Relaxed crystal structures

MnFe3Ge4 (R3), relaxed in r2SCAN:
{"group": "R3", "cell": {"a": 6.675, "c": 8.347}, "sites": [["Mn", "3a", 0, 0, 0.136], ["Fe", "9b", 0.3446, 0.4204, 0.2782], ["Ge", "3a", 0, 0, 0.8355], ["Ge", "9b", 0.9604, 0.2335, 0.3782]]}

MnFeSn4 (P4/m), relaxed in r2SCAN:
{"group": "P4/m", "cell": {"a": 6.668, "c": 5.466}, "sites": [["Mn", "2g", 0, 0, 0.2493], ["Fe", "2h", 0.5, 0.5, 0.2693], ["Sn", "4j", 0.1746, 0.342, 0], ["Sn", "4k", 0.1654, 0.6587, 0.5]]}

MnFe3GeAs3 (Pm), relaxed in r2SCAN:
{"group": "Pm", "cell": {"a": 5.501, "b": 3.43, "c": 6.129, "beta": 90.35}, "sites": [["Mn", "1a", 0.003, 0, 0.205], ["Fe", "1b", 0.485, 0.5, 0.6921], ["Fe", "1b", 0.9923, 0.5, 0.802], ["Fe", "1a", 0.4933, 0, 0.298], ["As", "1a", 0.1939, 0, 0.5825], ["As", "1b", 0.3094, 0.5, 0.0642], ["As", "1b", 0.7842, 0.5, 0.4234], ["Ge", "1a", 0.6917, 0, 0.9167]]}

Mn2Fe6GeAs7 (Pm), relaxed in r2SCAN:
{"group": "Pm", "cell": {"a": 5.557, "b": 6.796, "c": 6.165, "beta": 90.33}, "sites": [["Mn", "1a", 0.0026, 0, 0.2091], ["Mn", "1b", 0.003, 0.5, 0.205], ["Fe", "2c", 0.4861, 0.254, 0.7016], ["Fe", "2c", 0.991, 0.2521, 0.7933], ["Fe", "1a", 0.4968, 0, 0.2978], ["Fe", "1b", 0.4973, 0.5, 0.2918], ["As", "1a", 0.2035, 0, 0.5815], ["As", "1b", 0.2019, 0.5, 0.577], ["As", "2c", 0.3023, 0.2467, 0.067], ["As", "2c", 0.779, 0.2493, 0.429], ["Ge", "1a", 0.692, 0, 0.9206], ["As", "1b", 0.701, 0.5, 0.9174]]}

Mn2Fe6GeAs7 (Pm), relaxed in r2SCAN:
{"group": "Pm", "cell": {"a": 5.472, "b": 6.913, "c": 6.193, "beta": 90.4}, "sites": [["Mn", "1a", 0.003, 0, 0.203], ["Mn", "1b", 0.0056, 0.5, 0.2105], ["Fe", "2c", 0.4931, 0.2525, 0.6991], ["Fe", "2c", 0.9934, 0.2509, 0.7992], ["Fe", "1a", 0.4999, 0, 0.2859], ["Fe", "1b", 0.5047, 0.5, 0.2885], ["Ge", "1a", 0.1999, 0, 0.5769], ["As", "1b", 0.2042, 0.5, 0.5783], ["As", "2c", 0.3003, 0.2494, 0.0687], ["As", "2c", 0.7937, 0.2454, 0.4263], ["As", "1a", 0.7032, 0, 0.9124], ["As", "1b", 0.704, 0.5, 0.9178]]}
